Relaxed structures: amorphous SiO2/HfO2 with an oxide layer of 50% P and 50% Sc

Each slab has the added oxide between SiO2 below and HfO2 above. Learned potentials melted, quenched and relaxed it. DFT then relaxed only its middle, for up to 12 steps.

A slab (Hf24O112P4Sc4Si24), relaxed in r2SCAN:
168
Lattice="10.5 0 0 0 10.5 0 0 0 30" pbc="T T F"
O 6.931 1.698 5.401
O 6.355 4.455 5.63
O 7.755 9.486 5.625
O 8.863 3.273 5.75
O 6.727 7.056 5.9
Si 7.271 3.165 6.045
O 9.401 7.14 5.988
Si 6.895 0.259 6.202
O 0.881 2.665 6.238
O 5.298 10.439 6.205
O 4.234 6.1 6.315
Si 8.002 7.991 6.287
Si 5.842 5.8 6.446
O 1.516 6.285 6.454
O 3.029 1.208 6.823
O 3.01 3.944 6.845
Si 10.006 3.238 6.887
Si 2.876 5.554 7.039
Si 10.464 6.344 6.994
Si 2.219 2.569 7.157
O 10.113 4.796 7.333
Si 4.367 0.51 7.408
O 7.133 3.147 7.658
O 7.339 0.576 7.761
O 8.03 8.326 7.871
O 6.109 5.636 8.033
O 9.803 2.257 8.206
O 5.075 1.674 8.311
O 10.271 7.116 8.418
O 4.183 9.731 8.37
Si 6.678 1.872 8.528
O 2.779 5.827 8.638
O 1.797 2.549 8.737
Si 8.895 7.682 9.076
Si 0.359 2.169 9.389
O 5.575 7.573 9.422
Si 6.482 6.243 9.454
Si 4.794 8.945 9.635
O 8.064 6.488 9.674
O 0.659 0.738 10.081
O 6.971 2.071 10.089
O 9.154 8.847 10.17
Si 2.511 5.578 10.287
O 5.87 9.873 10.417
O 10.232 3.16 10.517
O 3.536 8.62 10.59
O 6.352 5.231 10.66
O 1.496 6.72 10.864
O 3.933 5.502 10.977
O 1.855 4.261 11.102
Si 0.95 0.542 11.659
Si 6.696 2.315 11.693
Si 0.654 3.476 11.806
Si 5.241 4.961 11.788
Si 9.174 9.031 11.776
O 2.421 0.002 11.963
O 5.462 3.348 11.957
Si 6.167 9.907 12.013
Si 3.322 9.147 12.1
O 10.064 10.355 12.205
O 10.088 7.818 12.338
O 7.635 9.192 12.32
O 6.207 0.94 12.425
O 0.931 1.977 12.44
O 8.131 2.559 12.372
Si 1.105 7.232 12.363
O 4.82 9.29 12.745
O 2.305 8.185 12.88
O 5.354 5.844 13.096
O 10.421 3.955 13.213
O 1.102 6.115 13.498
Sc 9.32 1.972 13.744
Si 0.277 5.082 14.394
O 5.991 3.825 14.825
O 9.666 0.342 14.944
Sc 5.388 5.762 15.041
O 9.397 5.544 15.051
O 8.274 2.759 15.164
O 9.507 8.33 15.219
O 1.244 4.63 15.587
P 6.823 2.894 15.661
O 3.716 6.553 15.733
O 6.198 1.494 15.757
P 9.404 9.722 15.921
O 6.824 6.739 15.988
O 2.509 0.543 16.133
Hf 8.664 6.853 16.285
O 7.955 9.721 16.462
Hf 2.542 5.532 16.801
Sc 6.223 10.491 17.018
O 6.939 3.526 17.069
O 3.839 4.118 17.099
O 4.319 9.446 17.131
O 10.38 9.664 17.1
P 3.204 0.057 17.312
O 4.056 1.154 18.113
O 9.414 6.976 18.214
O 2.246 7.091 18.418
O 2.314 9.791 18.421
O 6.665 1.078 18.579
O 9.119 4.405 18.615
O 1.712 4.522 18.563
O 6.234 8.809 18.721
O 9.166 1.88 18.759
Hf 3.459 3.179 18.762
O 5.084 6.444 18.798
Sc 0.267 8.588 18.757
O 1.782 1.953 18.886
Hf 7.455 3.145 18.93
Hf 4.057 8.156 18.931
Hf 0.193 3.234 19.206
O 8.694 9.276 19.241
O 5.422 3.348 19.439
P 7.323 8.839 19.779
Hf 9.095 5.913 20.026
Hf 2.18 0.498 20.234
Hf 5.461 0.957 20.213
Hf 1.91 5.942 20.212
O 4.085 9.893 20.198
O 0.374 10.061 20.185
Hf 9.057 0.624 20.298
O 7.314 4.861 20.253
Hf 5.329 5.316 20.339
O 3.443 4.579 20.38
O 0.254 7.295 20.542
O 7.44 7.493 20.535
O 0.199 4.749 20.582
O 3.684 1.918 20.72
O 3.567 7.262 20.724
O 0.122 2.01 20.813
O 7.343 2.023 20.77
O 7.04 9.973 20.783
O 1.972 0.87 22.363
O 5.475 0.87 22.363
O 8.97 0.864 22.36
O 1.966 6.119 22.361
O 5.473 6.121 22.358
O 8.976 6.114 22.359
O 5.472 3.396 22.549
O 1.973 3.395 22.552
O 8.972 3.39 22.555
O 1.972 8.645 22.553
O 5.472 8.647 22.55
O 8.974 8.641 22.552
Hf 0.223 2.276 22.844
Hf 3.722 2.279 22.844
Hf 7.221 2.277 22.845
Hf 0.222 7.525 22.845
Hf 3.721 7.531 22.842
Hf 7.221 7.528 22.84
Hf 1.972 4.863 23.943
Hf 5.472 4.864 23.94
Hf 8.972 4.862 23.944
Hf 1.973 10.112 23.945
Hf 5.473 10.113 23.944
Hf 8.972 10.11 23.944
O 0.22 0.902 24.315
O 3.723 0.904 24.315
O 7.223 0.904 24.319
O 0.22 6.152 24.32
O 3.72 6.154 24.311
O 7.222 6.155 24.311
O 0.224 3.711 24.37
O 3.723 3.714 24.37
O 7.219 3.714 24.37
O 0.223 8.961 24.371
O 3.723 8.962 24.371
O 7.221 8.962 24.367

A slab (Hf24O112P4Sc4Si24), relaxed in r2SCAN:
168
Lattice="10.5 0 0 0 10.5 0 0 0 30" pbc="T T F"
O 0.493 5.216 5.379
O 2.573 7.153 5.567
O 10.473 7.84 5.822
O 10.097 2.412 5.982
Si 1.056 6.641 6.004
O 5.292 7.533 6.086
O 3.752 9.564 6.119
O 7.954 8.522 6.232
Si 0.107 3.94 6.371
O 7.368 5.939 6.447
Si 3.743 7.962 6.419
O 5.491 1.182 6.585
Si 6.806 7.455 6.702
O 10.063 10.273 6.709
Si 9.496 8.738 6.774
O 2.925 1.389 6.858
Si 4.159 0.345 7.011
O 8.011 1.134 7.119
Si 9.605 1.288 7.091
O 1.523 3.655 7.075
O 6.892 3.44 7.239
O 9.396 4.462 7.309
Si 6.64 1.864 7.516
Si 7.82 4.749 7.472
O 1.114 6.364 7.596
Si 2.595 2.684 7.748
O 3.295 7.754 7.983
O 3.906 3.559 8.068
O 6.683 7.696 8.314
O 9.544 8.254 8.335
O 5.128 5.672 8.536
O 4.412 10.347 8.547
O 10.08 1.79 8.585
Si 2.109 6.927 8.728
O 7.615 5.301 8.99
O 6.284 1.548 9.082
O 2.072 2.208 9.185
Si 4.027 4.717 9.188
Si 6.416 6.373 9.198
O 2.702 5.608 9.475
Si 5.221 0.554 9.746
O 1.267 7.886 9.732
Si 0.544 2.231 9.787
Si 10.134 7.778 9.767
O 9.835 6.217 9.961
O 10.376 3.644 10.209
O 4.605 4.176 10.626
O 4.197 1.261 10.811
O 6.488 6.7 10.757
O 5.654 9.899 10.836
Si 9.891 4.971 10.969
O 0.491 1.273 11.085
O 9.557 8.549 11.093
O 3.024 9.483 11.534
O 8.413 4.892 11.677
Si 4.316 10.371 11.728
O 0.6 5.267 12.012
Si 7.204 5.961 12.016
Si 4.671 4.227 12.263
Si 0.594 1.425 12.704
O 3.157 4.639 12.716
O 5.938 5.198 12.715
Si 9.142 8.289 12.664
O 7.974 7.169 12.82
O 5.031 2.846 13.047
O 1.247 2.868 13.043
Si 1.564 4.471 13.04
Sc 1.961 8.865 12.988
O 3.877 7.623 13.187
O 8.518 9.708 13.249
O 4.664 0.242 13.269
O 9.515 1.511 13.268
O 1.27 0.165 13.379
O 7.093 1.248 13.381
O 0.017 7.944 13.474
Si 5.508 1.516 13.823
P 8.416 0.621 13.879
O 1.2 5.111 14.477
P 3.727 7.386 14.658
O 2.302 7.995 14.919
O 3.696 5.926 15.163
O 8.461 0.593 15.378
O 5.395 1.546 15.42
Hf 0.417 7.375 15.582
O 4.777 8.041 15.568
O 8.862 7.534 15.68
Sc 2.251 4.529 16.069
O 0.571 9.071 16.443
O 4.199 3.944 16.577
O 2.054 2.614 16.717
O 7.087 9.124 16.667
O 6.854 6.613 16.833
P 7.864 7.785 16.803
O 3.283 10.426 16.775
Hf 3.991 1.93 16.909
Sc 4.896 5.88 16.894
O 1.161 6.047 16.961
Hf 7.506 0.649 17.3
Sc 4.746 9.071 17.349
O 7.971 2.611 17.374
O 3.517 7.298 17.856
Hf 1.679 9.825 17.909
O 5.602 0.761 18.09
O 10.203 3.534 18.073
O 8.575 7.719 18.176
P 8.708 3.436 18.464
O 8.167 4.835 18.511
O 0.659 0.854 18.594
O 5.415 5.08 18.636
O 8.509 0.157 18.827
Hf 1.454 2.773 18.78
O 5.831 8.048 18.795
O 3.341 1.883 18.906
Hf 1.866 6.458 18.943
O 0.932 8.229 18.854
O 2.56 4.469 19.065
Hf 7.048 6.386 19.172
O 3.464 9.644 19.312
O 8.55 2.698 19.794
Hf 4.728 0.978 20.088
Hf 9.776 1.041 20.217
Hf 4.333 4.707 20.244
Hf 9.816 7.917 20.224
Hf 4.482 8.125 20.259
O 3.223 6.521 20.424
O 0.526 6.402 20.546
O 0.681 2.511 20.605
O 5.297 2.841 20.608
O 8.237 6.852 20.581
O 5.67 6.284 20.753
O 0.056 9.781 20.762
O 5.63 9.832 20.765
O 9.706 4.573 22.347
O 9.703 8.072 22.348
O 4.454 1.074 22.355
O 9.705 1.071 22.351
O 4.454 4.578 22.357
O 4.453 8.074 22.358
O 6.984 1.07 22.541
O 6.984 4.571 22.542
O 6.981 8.068 22.549
O 1.734 1.071 22.555
O 1.735 4.569 22.551
O 1.734 8.072 22.553
Hf 0.621 2.82 22.836
Hf 5.869 2.82 22.832
Hf 0.622 6.32 22.833
Hf 5.867 6.318 22.84
Hf 0.621 9.82 22.836
Hf 5.869 9.82 22.835
Hf 3.208 1.071 23.943
Hf 8.455 1.068 23.933
Hf 3.207 4.57 23.944
Hf 8.457 4.568 23.932
Hf 3.207 8.071 23.945
Hf 8.458 8.067 23.934
O 4.504 2.824 24.309
O 9.752 2.823 24.307
O 4.504 6.321 24.319
O 9.753 6.318 24.304
O 4.506 9.823 24.313
O 9.753 9.817 24.307
O 2.062 2.821 24.368
O 7.311 2.818 24.356
O 2.061 6.321 24.364
O 7.312 6.316 24.362
O 2.063 9.821 24.367
O 7.312 9.821 24.357

A slab (Hf24O112P4Sc4Si24), relaxed in r2SCAN:
168
Lattice="10.5 0 0 0 10.5 0 0 0 30" pbc="T T F"
O 1.396 0.926 5.454
O 4.021 1.155 5.495
O 2.792 8.955 5.5
O 6.609 2.054 5.649
O 0.823 3.657 5.759
Si 2.76 0.124 5.914
O 9.337 1.757 5.901
O 4.731 3.863 6.024
O 4.261 6.503 5.951
Si 0.438 2.083 6.144
Si 5.057 2.26 6.182
O 1.676 6.366 6.348
Si 2.963 7.455 6.331
O 9.622 5.495 6.56
Si 7.914 2.068 6.654
Si 0.707 5.04 6.697
Si 5.08 5.308 6.749
O 6.716 5.609 6.761
Si 8.201 5.135 7.33
O 8.079 3.522 7.358
O 2.84 0.066 7.533
O 0.707 1.94 7.726
O 7.493 1.018 7.845
O 5.08 1.998 7.795
O 3.342 8.028 7.808
O 5.368 9.921 8.108
O 1.086 4.467 8.21
O 4.499 5.243 8.278
Si 3.788 9.513 8.301
Si 6.01 0.874 8.524
O 8.447 5.785 8.787
Si 0.792 3.009 8.929
O 6.231 6.937 9.343
Si 4.906 6.04 9.646
O 2.182 2.79 9.771
O 3.284 9.593 9.831
Si 7.698 6.643 9.941
O 10.09 2.608 9.954
O 6.018 0.978 10.119
O 8.391 8.094 10.207
O 3.948 7.146 10.338
O 9.547 10.475 10.548
O 5.211 4.946 10.791
O 0.343 8.122 11.025
Si 3.786 8.61 11.016
Si 9.462 8.951 11.017
Si 10.143 1.416 11.095
Si 2.408 2.204 11.268
O 7.586 5.836 11.344
Si 5.218 0.63 11.495
O 1.202 1.116 11.472
O 3.821 1.459 11.49
O 4.993 9.503 11.652
Si 6.238 5.165 12.053
O 1.277 5.886 12.117
Si 1.31 7.474 12.148
O 2.675 8.301 12.148
O 2.217 3.398 12.331
O 9.366 1.886 12.399
O 6.613 3.688 12.57
O 6.151 1.103 12.714
O 9.046 8.983 12.67
Si 1.694 4.671 13.204
O 5.693 6.089 13.225
Si 6.308 2.465 13.603
O 0.637 7.947 13.623
P 9.882 8.747 13.936
Sc 9.378 2.862 14.027
O 0.342 4.238 14.017
O 2.894 5.293 14.048
O 4.839 2.646 14.314
O 10.306 10.164 14.464
O 7.545 2.469 14.624
O 4.15 8.443 14.583
Sc 4.388 6.364 14.693
O 3.643 0.343 15.024
O 9.082 7.996 14.983
O 5.986 10.009 15.248
Si 3.897 1.937 15.409
P 4.516 9.61 15.436
O 2.462 2.635 15.614
O 10.319 1.835 15.719
P 10.131 0.326 15.958
O 6.329 7.106 16.021
Sc 7.377 8.839 15.965
O 3.072 6.816 16.23
O 8.733 10.454 16.361
O 5.28 4.821 16.488
O 8.114 5.173 16.644
O 1.073 5.265 16.711
O 4.679 1.954 16.838
Si 6.582 5.74 16.831
O 0.782 10.271 16.762
Sc 9.567 6.712 16.916
Hf 1.17 3.269 17.002
O 4.353 9.372 16.956
P 2.02 6.451 17.191
O 0.977 7.57 17.424
O 8.323 8.164 17.602
Hf 4.737 3.49 17.975
O 2.643 3.204 18.281
O 10.01 3.155 18.324
O 6.671 2.974 18.472
O 6.574 5.712 18.505
O 2.724 5.969 18.48
O 2.83 0.568 18.704
O 9.622 5.836 18.654
O 6.469 0.007 18.813
O 9.879 0.49 18.808
Hf 8.324 4.202 18.827
Hf 1.156 9.831 18.807
Hf 4.456 9.762 18.958
Hf 8.37 9.609 19.137
O 2.648 8.653 19.541
O 10.256 8.629 19.622
O 5.012 7.985 19.686
O 4.664 2.79 19.955
Hf 6.475 1.659 20.156
Hf 2.806 1.92 20.25
Hf 10.037 1.877 20.285
Hf 6.394 6.708 20.282
Hf 3.028 6.832 20.266
Hf 9.799 6.862 20.334
O 7.918 8.049 20.334
O 8.248 2.87 20.375
O 1.164 2.95 20.544
O 1.171 0.377 20.68
O 4.665 0.37 20.703
O 8.145 5.485 20.693
O 1.166 6.11 20.74
O 8.145 0.369 20.767
O 4.641 5.658 20.761
O 2.91 1.567 22.389
O 6.4 1.568 22.39
O 9.901 1.567 22.387
O 2.908 6.816 22.388
O 6.402 6.818 22.388
O 9.905 6.818 22.387
O 2.907 4.286 22.578
O 6.409 4.288 22.58
O 9.905 4.287 22.576
O 2.904 9.538 22.587
O 6.399 9.537 22.589
O 9.901 9.539 22.59
Hf 1.152 0.149 22.871
Hf 4.652 0.154 22.877
Hf 8.149 0.15 22.873
Hf 1.156 5.401 22.865
Hf 4.657 5.404 22.865
Hf 8.156 5.402 22.866
Hf 2.905 2.815 23.972
Hf 6.405 2.816 23.974
Hf 9.903 2.815 23.97
Hf 2.903 8.062 23.976
Hf 6.399 8.062 23.977
Hf 9.901 8.061 23.977
O 1.153 1.515 24.343
O 8.15 1.516 24.346
O 1.152 6.762 24.343
O 4.654 6.764 24.347
O 8.153 6.764 24.345
O 4.653 1.519 24.353
O 1.153 3.957 24.39
O 4.655 3.962 24.391
O 8.157 3.96 24.396
O 1.152 9.205 24.399
O 4.65 9.209 24.405
O 8.148 9.206 24.401

A slab (Hf24O112P4Sc4Si24), relaxed in r2SCAN:
168
Lattice="10.5 0 0 0 10.5 0 0 0 30" pbc="T T F"
O 1.267 0.123 5.452
O 6.557 0.323 5.647
O 2.345 2.781 5.625
O 0.49 7.967 5.557
O 9.202 10.196 5.693
O 3.813 0.568 5.764
O 9.549 5.747 5.945
Si 0.176 9.542 6.025
Si 2.338 1.19 6.082
O 1.743 5.409 6.11
O 5.148 8.707 6.053
O 7.135 4.186 6.271
O 4.388 4.452 6.338
Si 0.481 6.482 6.343
Si 5.132 10.328 6.31
O 7.004 6.656 6.366
Si 2.765 4.144 6.48
Si 8.097 5.47 6.646
Si 7.849 10.387 6.578
Si 6.256 7.944 6.985
Si 5.749 4.013 7.161
O 7.51 8.94 7.249
O 0.181 9.492 7.639
O 1.971 1.234 7.666
O 5.652 2.505 7.715
O 7.8 0.941 7.839
O 5.297 0.058 7.936
O 0.517 6.892 7.917
O 2.685 3.723 8.05
O 8.501 5.274 8.222
O 5.387 7.601 8.315
Si 6.307 1.23 8.487
O 5.978 4.854 8.552
Si 0.326 8.301 8.707
Si 2.272 2.344 8.795
Si 5.819 6.306 9.303
O 0.951 2.887 9.642
O 1.7 8.402 9.569
O 9.577 8.216 9.725
Si 8.382 5.197 9.811
O 3.276 1.72 9.924
O 6.228 1.723 10.009
O 7.279 6.402 10.084
O 7.723 3.831 10.401
O 9.923 5.128 10.364
O 4.663 6.196 10.406
Si 0.298 3.815 10.849
O 6.446 9.795 10.996
Si 6.707 2.843 11.112
O 9.593 10.414 11.131
Si 1.973 8.531 11.158
Si 9.61 8.818 11.248
O 2.589 10.005 11.3
Si 3.159 0.977 11.369
O 9.829 2.889 11.717
O 5.518 3.679 11.828
O 3.04 7.553 11.833
O 1.513 4.247 11.896
Si 4.434 6.767 11.9
O 0.542 8.357 11.907
Si 6.147 0.458 12.144
O 4.585 0.95 12.143
O 8.363 8.225 12.111
O 1.948 1.704 12.233
Si 6.838 8.736 12.215
O 7.155 1.746 12.253
O 5.748 7.586 12.344
Sc 10.27 1.172 12.381
O 4.317 5.636 13.028
Si 1.924 3.179 13.07
Si 4.803 4.126 13.218
O 6.546 9.912 13.351
O 3.459 3.301 13.543
O 10.163 10.37 13.908
O 0.938 2.908 14.286
O 5.82 3.883 14.46
O 2.909 8.471 14.886
O 1.854 0.401 15.117
O 1.091 6.498 15.072
P 0.446 10.336 15.185
P 1.755 7.791 15.541
O 0.519 8.834 15.681
P 5.858 4.131 16.034
Sc 3.747 10.192 16.029
O 5.666 9.534 16.088
O 10.219 0.677 16.242
Sc 1.177 2.46 16.297
O 7.284 4.55 16.306
O 4.744 5.071 16.451
O 5.49 2.822 16.79
O 10.162 3.947 16.817
O 7.803 8.222 16.821
O 7.661 0.25 16.904
O 2.218 4.125 16.866
O 3.138 1.516 17.04
Hf 0.823 5.572 17
O 2.077 7.392 16.998
P 6.886 9.441 16.972
O 3.449 9.442 17.736
Hf 3.837 3.54 17.878
Sc 8.5 4.506 17.902
Hf 9.2 0.92 18.088
O 9.671 6.268 18.118
O 0.608 1.738 18.294
O 7.959 2.52 18.445
O 6.479 9.22 18.505
O 7.15 5.962 18.806
Hf 2.611 0.588 18.851
O 1.649 6.006 18.872
Hf 8.186 7.686 18.882
O 1.323 9.422 18.877
O 9.153 9.619 18.948
Hf 2.678 7.848 18.993
O 4.513 4.774 19.268
O 2.735 2.591 19.365
O 9.669 4.084 19.897
O 4.456 7.646 19.907
O 4.058 0.039 20.051
O 9.492 1.318 20.244
Hf 0.776 2.596 20.247
Hf 5.746 5.894 20.235
Hf 0.239 5.847 20.31
Hf 7.809 2.454 20.413
O 9.584 7.584 20.402
Hf 0.09 9.425 20.417
Hf 5.623 9.493 20.351
O 6.92 7.785 20.725
O 1.456 0.673 20.781
O 6.848 0.715 20.774
O 1.588 7.799 20.787
O 6.931 4.23 20.854
O 1.51 4.35 20.924
O 0.369 2.491 22.466
O 5.616 2.497 22.472
O 0.361 5.995 22.47
O 5.613 5.991 22.457
O 0.362 9.485 22.472
O 5.616 9.486 22.465
O 2.893 2.489 22.665
O 8.142 2.493 22.66
O 2.887 5.991 22.659
O 8.14 5.993 22.669
O 2.89 9.489 22.66
O 8.141 9.494 22.673
Hf 1.777 4.24 22.949
Hf 1.778 0.739 22.951
Hf 7.029 0.743 22.956
Hf 7.026 4.244 22.95
Hf 1.772 7.74 22.954
Hf 7.028 7.742 22.95
Hf 9.613 2.493 24.049
Hf 4.363 5.99 24.042
Hf 4.362 9.488 24.047
Hf 4.362 2.49 24.055
Hf 9.611 5.992 24.057
Hf 9.614 9.492 24.059
O 0.406 0.742 24.422
O 5.655 0.74 24.423
O 0.406 4.244 24.422
O 5.656 4.247 24.422
O 0.405 7.743 24.432
O 5.655 7.737 24.418
O 3.215 0.738 24.478
O 8.466 0.749 24.484
O 3.215 4.242 24.476
O 8.464 4.241 24.479
O 3.215 7.74 24.474
O 8.463 7.743 24.484

A slab (Hf24O112P4Sc4Si24), relaxed in r2SCAN:
168
Lattice="10.5 0 0 0 10.5 0 0 0 30" pbc="T T F"
O 7.506 3.908 5.313
O 5.923 6.235 5.503
O 10.264 2.8 5.591
Si 8.931 3.667 6.1
O 4.933 3.802 6.147
Si 6.281 4.722 6.075
O 3.517 6.931 6.132
O 5.306 8.948 6.145
O 1.143 0.468 6.221
O 2.437 2.69 6.227
O 4.754 1.205 6.439
O 9.44 5.187 6.41
Si 5.055 7.336 6.369
Si 0.943 2.064 6.506
O 1.452 8.335 6.627
Si 3.985 2.627 6.776
O 1.377 5.684 6.952
Si 2.263 7.018 7.135
Si 4.836 10.209 7.104
Si 1.723 9.815 7.206
O 8.547 2.899 7.482
O 3.308 9.922 7.531
O 6.855 5.044 7.564
Si 10.419 5.594 7.631
O 5.298 7.05 7.956
O 0.447 2.175 8.076
O 3.798 2.827 8.38
O 10.167 6.987 8.407
O 5.816 10.239 8.409
Si 6.586 6.3 8.548
O 7.691 7.498 8.613
O 1.031 9.946 8.628
Si 9.658 3 8.661
O 2.628 7.058 8.716
O 10.247 4.505 8.813
Si 9.04 7.415 9.514
Si 6.226 0.472 9.856
Si 3.913 2.392 9.94
O 5.47 1.912 9.976
O 6.2 5.868 10.045
O 9.516 8.862 9.981
Si 0.547 9.387 10.049
O 7.814 0.838 10.094
O 9.265 2.865 10.203
Si 2.419 6.983 10.287
O 3.052 1.152 10.527
O 1.554 5.641 10.731
O 9.043 6.324 10.686
O 1.534 8.259 10.687
O 3.472 3.724 10.806
O 3.822 6.673 10.946
O 0.49 0.122 11.017
Sc 10.075 4.717 11.023
O 5.934 10.057 11.139
Si 8.384 1.863 11.249
Si 5.356 6.287 11.394
Si 2.289 4.434 11.682
O 7.325 2.801 11.918
O 0.936 3.605 11.865
O 5.756 7.718 12.039
Si 3.215 0.784 12.161
Si 5.239 9.214 12.341
O 3.681 9.7 12.282
O 9.468 1.496 12.393
O 5.518 5.093 12.402
Si 0.302 0.508 12.568
O 4.357 1.752 12.701
O 1.8 1.045 12.915
Sc 5.68 3.201 12.922
O 2.78 5.151 13.039
O 10.288 9.994 13.673
O 5.729 9.416 13.879
Si 2.855 4.738 14.62
O 4.282 3.909 14.664
O 6.429 2.897 14.8
O 1.52 3.898 14.844
Sc 9.268 0.389 15.106
O 7.299 0.207 15.201
P 6.01 9.931 15.332
O 10.143 2.103 15.706
P 5.475 3.634 15.72
O 3.161 5.89 15.707
O 4.821 0.265 15.796
O 9.719 4.821 15.777
Si 0.278 3.626 15.898
O 6.111 4.944 16.172
O 6.152 8.773 16.325
O 1.979 0.665 16.361
O 1.577 7.49 16.588
O 9.924 10.024 16.72
O 4.79 2.852 16.82
Hf 8.036 5.26 16.922
P 2.727 6.62 17.069
O 8.597 7.181 17.065
Hf 3.595 1.187 17.204
Sc 10.303 8.051 17.188
O 1.102 3.321 17.27
O 8.285 3.371 17.509
O 3.899 7.507 17.484
Hf 0.486 1.226 17.577
O 2.338 5.609 18.111
Hf 5.322 8.816 18.245
O 4.152 10.374 18.63
O 2.254 1.508 18.746
O 7.352 5.388 18.876
O 10.102 5.044 19.008
O 6.95 10.051 19.004
O 10.12 0.106 19.171
O 10.367 2.606 19.244
O 10.362 7.881 19.205
O 3.779 3.652 19.276
Hf 1.558 3.898 19.337
Hf 8.516 3.628 19.424
O 6.291 2.865 19.461
Hf 8.713 9.154 19.573
O 5.736 7.612 19.679
P 5 3.433 20.131
Hf 10.152 6.269 20.55
Hf 6.806 6.27 20.597
Hf 3.098 0.819 20.66
Hf 6.63 0.915 20.686
O 8.398 2.076 20.741
O 8.38 7.517 20.715
Hf 10.429 1.277 20.805
O 5.324 4.71 20.948
O 1.682 2.386 20.953
O 1.289 5.098 20.954
O 4.742 2.241 21.085
O 8.519 4.96 21.125
O 1.478 10.28 21.134
O 4.962 10.28 21.148
O 8.398 10.174 21.192
O 3.209 0.883 22.797
O 6.71 0.887 22.797
O 10.21 0.882 22.798
O 3.208 6.13 22.78
O 6.706 6.134 22.78
O 10.212 6.131 22.784
O 3.209 3.601 22.981
O 6.711 3.606 22.983
O 10.213 3.601 22.979
O 3.208 8.856 22.988
O 6.711 8.859 22.991
O 10.209 8.855 22.988
Hf 1.461 4.718 23.262
Hf 4.959 4.717 23.262
Hf 8.463 4.717 23.26
Hf 1.459 9.97 23.279
Hf 4.959 9.97 23.279
Hf 8.461 9.971 23.281
Hf 3.21 2.133 24.379
Hf 6.711 2.135 24.378
Hf 10.212 2.135 24.378
Hf 3.208 7.376 24.37
Hf 6.709 7.377 24.37
Hf 10.209 7.379 24.371
O 1.462 6.081 24.739
O 4.958 6.08 24.738
O 8.458 6.083 24.733
O 1.463 0.836 24.755
O 4.961 0.835 24.754
O 8.461 0.838 24.756
O 1.46 3.28 24.797
O 4.959 3.278 24.795
O 8.463 3.28 24.793
O 1.457 8.523 24.801
O 4.957 8.521 24.799
O 8.46 8.523 24.803
